Relaxed structures from a DFT study of an adlayer of C6H6 on Ru(0001)

They can include metastable forms and reference structures, such as a clean host or a free molecule. Learned potentials proposed many of the starting structures, and made any amorphous part.

A slab (C18H18Ru64), relaxed in rev-vdW-DF2 with the first 32 atoms held:
100
Lattice="10.8425 0 0 -5.4212 9.3898 0 0 0 25" pbc="T T F"
Ru 0 1.565 6
Ru 2.711 1.565 6
Ru 5.421 1.565 6
Ru 8.132 1.565 6
Ru -1.355 3.912 6
Ru 1.355 3.912 6
Ru 4.066 3.912 6
Ru 6.777 3.912 6
Ru -2.711 6.26 6
Ru 0 6.26 6
Ru 2.711 6.26 6
Ru 5.421 6.26 6
Ru -4.066 8.607 6
Ru -1.355 8.607 6
Ru 1.355 8.607 6
Ru 4.066 8.607 6
Ru 1.355 0.783 8.138
Ru 4.066 0.783 8.138
Ru 6.777 0.783 8.138
Ru 9.487 0.783 8.138
Ru 0 3.13 8.138
Ru 2.711 3.13 8.138
Ru 5.421 3.13 8.138
Ru 8.132 3.13 8.138
Ru -1.355 5.477 8.138
Ru 1.355 5.477 8.138
Ru 4.066 5.477 8.138
Ru 6.777 5.477 8.138
Ru -2.711 7.825 8.138
Ru 0 7.825 8.138
Ru 2.711 7.825 8.138
Ru 5.421 7.825 8.138
Ru 0.004 1.557 10.272
Ru 2.713 1.556 10.258
Ru 5.433 1.563 10.258
Ru 8.137 1.567 10.271
Ru -1.345 3.907 10.271
Ru 1.369 3.911 10.275
Ru 4.074 3.893 10.26
Ru 6.778 3.915 10.278
Ru -2.702 6.255 10.261
Ru 0.001 6.252 10.256
Ru 2.702 6.263 10.26
Ru 5.442 6.265 10.26
Ru -4.062 8.611 10.256
Ru -1.351 8.605 10.281
Ru 1.36 8.607 10.259
Ru 4.069 8.596 10.275
Ru 1.361 0.777 12.299
Ru 6.775 0.78 12.299
Ru 2.738 3.158 12.309
Ru 5.402 3.168 12.311
Ru -1.351 5.479 12.3
Ru 1.404 5.479 12.309
Ru 4.067 5.475 12.321
Ru 6.74 5.483 12.311
Ru 2.724 7.783 12.309
Ru 5.402 7.787 12.31
Ru 9.477 0.72 12.428
Ru 4.084 0.811 12.438
Ru 0.062 3.151 12.427
Ru 8.092 3.166 12.424
Ru -2.74 7.822 12.437
Ru 0.018 7.797 12.435
C 4.881 0.412 14.528
C 3.455 0.529 14.544
C 8.706 1.139 14.498
C 10.136 1.053 14.509
C 0.094 2.277 14.5
C 8.047 2.445 14.508
C -2.008 3.642 14.495
C -0.548 3.558 14.509
C -0.724 7.308 14.528
C -2.18 7.42 14.543
C 0.09 8.484 14.54
C -2.791 8.713 14.531
H 10.584 0.152 14.932
H 8.147 0.294 14.909
H 5.46 1.249 14.921
H 1.105 2.221 14.912
H 7.045 2.509 14.936
H 0.008 4.394 14.938
H -2.468 4.545 14.902
H -0.283 6.389 14.92
H -3.806 8.786 14.926
H 3.022 1.441 14.96
H -2.758 6.594 14.96
H 1.098 8.402 14.954
H 3.25 5.276 15.169
H 4.993 3.623 15.78
C 4.111 5.589 15.767
H 3.467 7.643 15.89
C 5.099 4.662 16.105
C 4.239 6.921 16.165
C 6.216 5.066 16.84
C 5.355 7.327 16.9
H 6.987 4.34 17.108
C 6.346 6.4 17.234
H 5.452 8.368 17.218
H -3.622 6.719 17.805

A slab (C18H18Ru64), relaxed in rev-vdW-DF2 with the first 32 atoms held:
100
Lattice="10.8425 0 0 -5.4212 9.3898 0 0 0 25" pbc="T T F"
Ru 0 1.565 6
Ru 2.711 1.565 6
Ru 5.421 1.565 6
Ru 8.132 1.565 6
Ru -1.355 3.912 6
Ru 1.355 3.912 6
Ru 4.066 3.912 6
Ru 6.777 3.912 6
Ru -2.711 6.26 6
Ru 0 6.26 6
Ru 2.711 6.26 6
Ru 5.421 6.26 6
Ru -4.066 8.607 6
Ru -1.355 8.607 6
Ru 1.355 8.607 6
Ru 4.066 8.607 6
Ru 1.355 0.783 8.138
Ru 4.066 0.783 8.138
Ru 6.777 0.783 8.138
Ru 9.487 0.783 8.138
Ru 0 3.13 8.138
Ru 2.711 3.13 8.138
Ru 5.421 3.13 8.138
Ru 8.132 3.13 8.138
Ru -1.355 5.477 8.138
Ru 1.355 5.477 8.138
Ru 4.066 5.477 8.138
Ru 6.777 5.477 8.138
Ru -2.711 7.825 8.138
Ru 0 7.825 8.138
Ru 2.711 7.825 8.138
Ru 5.421 7.825 8.138
Ru 5.396 1.567 10.24
Ru 8.159 1.573 10.248
Ru -2.702 6.249 10.246
Ru 1.363 8.589 10.234
Ru -0.01 1.547 10.286
Ru 2.694 1.558 10.271
Ru -1.346 3.92 10.268
Ru 1.352 3.901 10.276
Ru 4.062 3.929 10.266
Ru 6.779 3.909 10.256
Ru 0.009 6.257 10.279
Ru 2.713 6.256 10.269
Ru 5.422 6.273 10.27
Ru -4.053 8.602 10.287
Ru -1.343 8.593 10.264
Ru 4.085 8.613 10.296
Ru 1.351 0.789 12.319
Ru 4.071 0.786 12.292
Ru 6.715 0.882 12.285
Ru 5.404 3.143 12.268
Ru 8.147 3.143 12.279
Ru -1.354 5.499 12.308
Ru 4.064 5.5 12.306
Ru 9.396 0.8 12.422
Ru -0.03 3.131 12.437
Ru 2.736 3.085 12.388
Ru 6.757 5.405 12.399
Ru 1.36 5.459 12.404
Ru -2.646 7.821 12.401
Ru 0.054 7.846 12.357
Ru 2.702 7.833 12.357
Ru 5.437 7.832 12.445
C 5.768 0.407 14.298
C 6.711 1.496 14.361
C -2.469 6.703 14.427
C 2.208 8.154 14.448
C 0.746 8.401 14.401
H 4.72 0.662 14.546
C 8.138 1.232 14.472
C 1.97 2.322 14.458
C 0.541 2.594 14.526
C 2.912 3.403 14.519
C 0.074 3.944 14.546
C 2.426 4.765 14.483
C 1.023 5.057 14.535
C 7.501 5.532 14.462
C 6.079 5.699 14.491
C 5.498 7.039 14.526
C -3.034 8.023 14.515
C -4.484 8.182 14.523
C 3.152 9.264 14.521
H 6.341 2.49 14.647
H 2.313 1.345 14.805
H 3.125 5.537 14.813
H -1.45 6.572 14.801
H -0.09 1.811 14.949
H 8.761 2.003 14.931
H 3.912 3.219 14.921
H 7.918 4.603 14.861
H 5.478 4.883 14.903
H -0.91 4.137 14.978
H 0.712 5.978 15.027
H 4.52 7.133 14.999
H 2.502 7.281 15.036
H -2.436 8.8 14.998
H -4.861 9.114 14.951
H 4.103 9.072 15.013
H 0.127 7.793 15.079

A slab (C24H24Ru64), relaxed in rev-vdW-DF2 with the first 32 atoms held:
112
Lattice="10.8425 0 0 -5.4212 9.3898 0 0 0 25" pbc="T T F"
Ru 0 1.565 6
Ru 2.711 1.565 6
Ru 5.421 1.565 6
Ru 8.132 1.565 6
Ru -1.355 3.912 6
Ru 1.355 3.912 6
Ru 4.066 3.912 6
Ru 6.777 3.912 6
Ru -2.711 6.26 6
Ru 0 6.26 6
Ru 2.711 6.26 6
Ru 5.421 6.26 6
Ru -4.066 8.607 6
Ru -1.355 8.607 6
Ru 1.355 8.607 6
Ru 4.066 8.607 6
Ru 1.355 0.783 8.138
Ru 4.066 0.783 8.138
Ru 6.777 0.783 8.138
Ru 9.487 0.783 8.138
Ru 0 3.13 8.138
Ru 2.711 3.13 8.138
Ru 5.421 3.13 8.138
Ru 8.132 3.13 8.138
Ru -1.355 5.477 8.138
Ru 1.355 5.477 8.138
Ru 4.066 5.477 8.138
Ru 6.777 5.477 8.138
Ru -2.711 7.825 8.138
Ru 0 7.825 8.138
Ru 2.711 7.825 8.138
Ru 5.421 7.825 8.138
Ru 0 1.561 10.262
Ru 2.712 1.574 10.267
Ru 5.421 1.561 10.262
Ru 8.133 1.574 10.267
Ru -1.372 3.888 10.251
Ru 1.371 3.916 10.266
Ru 4.049 3.888 10.251
Ru 6.792 3.916 10.266
Ru -2.711 6.256 10.262
Ru 0.001 6.269 10.266
Ru 2.71 6.256 10.262
Ru 5.422 6.269 10.267
Ru -4.083 8.582 10.251
Ru -1.34 8.611 10.266
Ru 1.338 8.583 10.251
Ru 4.082 8.611 10.266
Ru 1.339 0.76 12.295
Ru 6.761 0.76 12.295
Ru 0.011 3.105 12.305
Ru 5.432 3.104 12.304
Ru -1.371 5.455 12.295
Ru 4.05 5.455 12.295
Ru -2.7 7.8 12.305
Ru 2.721 7.8 12.305
Ru 4.083 0.807 12.377
Ru 9.505 0.807 12.376
Ru 2.657 3.105 12.422
Ru 8.078 3.105 12.422
Ru 1.373 5.502 12.376
Ru 6.794 5.502 12.377
Ru -0.054 7.8 12.422
Ru 5.368 7.8 12.422
C 2.94 0.047 14.208
C 8.361 0.046 14.207
C 0.23 4.741 14.207
C 5.651 4.742 14.207
H 1.886 0.369 14.348
H 7.307 0.368 14.348
H -0.824 5.063 14.348
H 4.597 5.064 14.348
C 0.442 3.333 14.37
C 5.862 3.334 14.37
C -2.269 8.028 14.37
C 3.153 8.028 14.37
C 3.995 0.943 14.598
C 9.416 0.943 14.597
C 1.843 2.943 14.579
C 7.262 2.942 14.579
C 1.284 5.638 14.597
C 6.706 5.638 14.598
C -0.869 7.637 14.58
C 4.554 7.638 14.579
H 3.724 1.974 14.718
H 9.144 1.974 14.717
H 1.013 6.669 14.717
H 6.435 6.669 14.718
H 1.905 1.915 14.913
H 7.324 1.914 14.912
H -0.807 6.609 14.912
H 4.616 6.61 14.912
H -0.302 2.817 14.966
H 5.118 2.818 14.966
H -3.013 7.512 14.966
H 2.41 7.511 14.966
C 5.069 0.458 15.419
C 10.491 0.459 15.417
C 2.642 3.826 15.404
C 8.062 3.824 15.405
C 2.359 5.154 15.416
C 7.78 5.152 15.418
C -0.07 8.52 15.407
C 5.352 8.521 15.405
H 3.437 3.421 16.036
H 8.856 3.418 16.037
H 0.724 8.113 16.039
H 6.147 8.116 16.037
H 0.201 1.154 16.052
H 5.621 1.153 16.055
H -2.51 5.847 16.054
H 2.913 5.849 16.051

A slab (C24H24Ru64), relaxed in rev-vdW-DF2 with the first 32 atoms held:
112
Lattice="10.8425 0 0 -5.4212 9.3898 0 0 0 25" pbc="T T F"
Ru 0 1.565 6
Ru 2.711 1.565 6
Ru 5.421 1.565 6
Ru 8.132 1.565 6
Ru -1.355 3.912 6
Ru 1.355 3.912 6
Ru 4.066 3.912 6
Ru 6.777 3.912 6
Ru -2.711 6.26 6
Ru 0 6.26 6
Ru 2.711 6.26 6
Ru 5.421 6.26 6
Ru -4.066 8.607 6
Ru -1.355 8.607 6
Ru 1.355 8.607 6
Ru 4.066 8.607 6
Ru 1.355 0.783 8.138
Ru 4.066 0.783 8.138
Ru 6.777 0.783 8.138
Ru 9.487 0.783 8.138
Ru 0 3.13 8.138
Ru 2.711 3.13 8.138
Ru 5.421 3.13 8.138
Ru 8.132 3.13 8.138
Ru -1.355 5.477 8.138
Ru 1.355 5.477 8.138
Ru 4.066 5.477 8.138
Ru 6.777 5.477 8.138
Ru -2.711 7.825 8.138
Ru 0 7.825 8.138
Ru 2.711 7.825 8.138
Ru 5.421 7.825 8.138
Ru 0.006 1.563 10.249
Ru 5.427 1.563 10.249
Ru -2.704 6.258 10.249
Ru 2.717 6.258 10.249
Ru 2.715 1.569 10.267
Ru 8.137 1.569 10.267
Ru -1.354 3.903 10.264
Ru 1.371 3.907 10.268
Ru 4.068 3.903 10.264
Ru 6.792 3.907 10.268
Ru 0.005 6.264 10.267
Ru 5.426 6.264 10.267
Ru -4.064 8.598 10.264
Ru -1.339 8.602 10.268
Ru 1.357 8.598 10.264
Ru 4.082 8.602 10.268
Ru 2.722 3.126 12.323
Ru 8.143 3.126 12.322
Ru 0.011 7.821 12.322
Ru 5.432 7.821 12.322
Ru 1.365 0.764 12.354
Ru 4.061 0.788 12.357
Ru 6.787 0.764 12.354
Ru 9.482 0.788 12.357
Ru 0.024 3.144 12.36
Ru 5.446 3.144 12.361
Ru -1.345 5.459 12.354
Ru 1.35 5.483 12.357
Ru 4.076 5.459 12.354
Ru 6.771 5.483 12.357
Ru -2.686 7.838 12.36
Ru 2.735 7.838 12.361
C 0.295 0.214 14.431
C 5.716 0.214 14.431
C 4.096 2.033 14.432
C 9.517 2.033 14.43
C 1.062 2.526 14.419
C 6.482 2.526 14.42
C -2.415 4.909 14.431
C 3.006 4.909 14.43
C 1.385 6.728 14.432
C 6.807 6.728 14.429
C -1.649 7.221 14.42
C 3.772 7.221 14.42
C 4.365 0.652 14.477
C 9.786 0.652 14.476
C 1.356 1.134 14.468
C 6.778 1.134 14.468
C -0.268 2.981 14.48
C 5.153 2.981 14.481
C 1.655 5.347 14.476
C 7.076 5.347 14.476
C -1.354 5.829 14.469
C 4.067 5.829 14.468
C -2.978 7.675 14.48
C 2.442 7.676 14.481
H 3.168 2.326 14.883
H 8.589 2.326 14.88
H 1.783 3.184 14.861
H 7.204 3.184 14.862
H -2.205 3.956 14.876
H 3.216 3.956 14.874
H 0.457 7.021 14.883
H 5.878 7.021 14.879
H -0.928 7.879 14.862
H 4.493 7.879 14.863
H -4.916 8.651 14.876
H 0.506 8.651 14.874
H 3.673 0.029 15.016
H 9.094 0.03 15.017
H 2.245 0.845 15.002
H 7.666 0.846 15.003
H -0.459 3.896 15.012
H 4.961 3.897 15.012
H 0.962 4.724 15.016
H 6.383 4.724 15.016
H -0.466 5.54 15.003
H 4.955 5.54 15.003
H -3.171 8.591 15.012
H 2.251 8.591 15.012

A slab (C24H24Ru64), relaxed in rev-vdW-DF2 with the first 32 atoms held:
112
Lattice="10.8425 0 0 -5.4212 9.3898 0 0 0 25" pbc="T T F"
Ru 0 1.565 6
Ru 2.711 1.565 6
Ru 5.421 1.565 6
Ru 8.132 1.565 6
Ru -1.355 3.912 6
Ru 1.355 3.912 6
Ru 4.066 3.912 6
Ru 6.777 3.912 6
Ru -2.711 6.26 6
Ru 0 6.26 6
Ru 2.711 6.26 6
Ru 5.421 6.26 6
Ru -4.066 8.607 6
Ru -1.355 8.607 6
Ru 1.355 8.607 6
Ru 4.066 8.607 6
Ru 1.355 0.783 8.138
Ru 4.066 0.783 8.138
Ru 6.777 0.783 8.138
Ru 9.487 0.783 8.138
Ru 0 3.13 8.138
Ru 2.711 3.13 8.138
Ru 5.421 3.13 8.138
Ru 8.132 3.13 8.138
Ru -1.355 5.477 8.138
Ru 1.355 5.477 8.138
Ru 4.066 5.477 8.138
Ru 6.777 5.477 8.138
Ru -2.711 7.825 8.138
Ru 0 7.825 8.138
Ru 2.711 7.825 8.138
Ru 5.421 7.825 8.138
Ru 0 1.569 10.24
Ru 5.421 1.569 10.24
Ru -2.711 6.264 10.24
Ru 2.71 6.264 10.24
Ru 2.715 1.574 10.267
Ru 8.137 1.574 10.267
Ru -1.357 3.916 10.262
Ru 1.367 3.9 10.277
Ru 4.065 3.916 10.262
Ru 6.788 3.9 10.277
Ru 0.005 6.269 10.267
Ru 5.426 6.269 10.267
Ru -4.067 8.611 10.262
Ru -1.344 8.595 10.277
Ru 1.354 8.611 10.262
Ru 4.077 8.595 10.277
Ru 1.358 0.812 12.316
Ru 4.08 0.794 12.303
Ru 6.779 0.812 12.316
Ru 9.502 0.794 12.303
Ru -1.353 5.507 12.316
Ru 1.37 5.489 12.303
Ru 4.069 5.507 12.317
Ru 6.791 5.489 12.303
Ru 2.701 3.094 12.393
Ru 8.123 3.094 12.393
Ru -0.007 3.189 12.369
Ru 5.414 3.189 12.369
Ru -0.009 7.789 12.393
Ru 5.412 7.789 12.393
Ru -2.718 7.884 12.369
Ru 2.703 7.884 12.369
C 0.093 1.861 14.208
C 5.514 1.861 14.208
C -2.619 6.556 14.207
C 2.803 6.555 14.207
H 4.712 1.108 14.371
H 10.134 1.107 14.37
C 1.421 1.349 14.372
C 6.841 1.348 14.372
H 2.003 5.802 14.37
H 7.423 5.802 14.37
C -1.291 6.043 14.372
C 4.131 6.043 14.372
C 2.455 2.374 14.577
C 7.876 2.373 14.577
C -0.152 3.234 14.583
C 5.27 3.235 14.584
C -0.256 7.067 14.577
C 5.165 7.069 14.577
C -2.863 7.929 14.583
C 2.558 7.929 14.583
H -1.181 3.51 14.712
H 4.241 3.511 14.713
H -3.892 8.206 14.712
H 1.529 8.204 14.713
H 3.377 1.912 14.904
H 8.798 1.909 14.904
H 0.666 6.605 14.903
H 6.087 6.606 14.904
H 1.503 0.446 14.966
H 6.923 0.445 14.966
H -1.209 5.139 14.965
H 4.213 5.14 14.967
C 2.084 3.488 15.432
C 7.507 3.486 15.432
C 0.795 3.904 15.438
C 6.218 3.904 15.438
C -0.626 8.181 15.432
C 4.795 8.182 15.432
C -1.915 8.599 15.438
C 3.505 8.599 15.438
H 3.167 0.015 16.092
H 8.587 0.014 16.093
H 2.829 3.953 16.084
H 8.252 3.952 16.082
H 0.455 4.709 16.093
H 5.879 4.711 16.092
H 0.119 8.646 16.083
H 5.539 8.648 16.083

A slab (C24H24Ru64), relaxed in rev-vdW-DF2 with the first 32 atoms held:
112
Lattice="10.8425 0 0 -5.4212 9.3898 0 0 0 25" pbc="T T F"
Ru 0 1.565 6
Ru 2.711 1.565 6
Ru 5.421 1.565 6
Ru 8.132 1.565 6
Ru -1.355 3.912 6
Ru 1.355 3.912 6
Ru 4.066 3.912 6
Ru 6.777 3.912 6
Ru -2.711 6.26 6
Ru 0 6.26 6
Ru 2.711 6.26 6
Ru 5.421 6.26 6
Ru -4.066 8.607 6
Ru -1.355 8.607 6
Ru 1.355 8.607 6
Ru 4.066 8.607 6
Ru 1.355 0.783 8.138
Ru 4.066 0.783 8.138
Ru 6.777 0.783 8.138
Ru 9.487 0.783 8.138
Ru 0 3.13 8.138
Ru 2.711 3.13 8.138
Ru 5.421 3.13 8.138
Ru 8.132 3.13 8.138
Ru -1.355 5.477 8.138
Ru 1.355 5.477 8.138
Ru 4.066 5.477 8.138
Ru 6.777 5.477 8.138
Ru -2.711 7.825 8.138
Ru 0 7.825 8.138
Ru 2.711 7.825 8.138
Ru 5.421 7.825 8.138
Ru 2.708 1.574 10.25
Ru 8.129 1.574 10.25
Ru -0.003 6.269 10.25
Ru 5.418 6.269 10.25
Ru 0.03 1.546 10.25
Ru 5.452 1.546 10.25
Ru -1.356 3.9 10.27
Ru 1.371 3.906 10.253
Ru 4.065 3.9 10.27
Ru 6.792 3.906 10.253
Ru -2.68 6.241 10.25
Ru 2.741 6.241 10.25
Ru -4.067 8.595 10.27
Ru -1.34 8.601 10.253
Ru 1.355 8.595 10.27
Ru 4.082 8.601 10.253
Ru 4.103 0.807 12.322
Ru 9.524 0.807 12.322
Ru -0.001 3.075 12.325
Ru 5.42 3.075 12.325
Ru 1.392 5.502 12.322
Ru 6.813 5.502 12.322
Ru -2.711 7.77 12.326
Ru 2.71 7.77 12.325
Ru 1.413 0.725 12.37
Ru 6.834 0.725 12.369
Ru 2.682 3.19 12.384
Ru 8.103 3.19 12.385
Ru -1.297 5.419 12.37
Ru 4.124 5.42 12.369
Ru -0.028 7.885 12.384
Ru 5.393 7.885 12.385
C 2.026 0.086 14.413
C 7.448 0.086 14.413
C 4.472 0.509 14.442
C 9.893 0.509 14.442
C 3.148 0.962 14.443
C 8.569 0.962 14.443
C 0.965 2.926 14.441
C 6.387 2.926 14.441
C -0.361 3.381 14.441
C 5.061 3.38 14.441
C 2.089 3.803 14.425
C 7.511 3.803 14.425
C -0.685 4.781 14.413
C 4.737 4.781 14.413
C 1.761 5.204 14.442
C 7.183 5.204 14.442
C 0.437 5.657 14.443
C 5.859 5.657 14.443
C -1.745 7.621 14.441
C 3.676 7.621 14.441
C -3.072 8.075 14.441
C 2.35 8.075 14.441
C -0.621 8.498 14.424
C 4.8 8.498 14.425
H 2.967 1.939 14.842
H 8.388 1.939 14.841
H 0.256 6.634 14.842
H 5.678 6.633 14.842
H -0.238 1.165 14.905
H 5.183 1.165 14.905
H 1.141 1.955 14.859
H 6.562 1.955 14.859
H -1.073 2.733 14.916
H 4.349 2.733 14.916
H -2.948 5.86 14.905
H 2.473 5.86 14.905
H 3.851 6.65 14.859
H -1.57 6.65 14.859
H -3.784 7.428 14.916
H 1.638 7.428 14.916
H 1.223 0.351 15.094
H 6.644 0.35 15.093
H 2.875 3.541 15.129
H 8.296 3.54 15.131
H -1.488 5.045 15.094
H 3.933 5.045 15.094
H 0.165 8.236 15.129
H 5.586 8.235 15.131
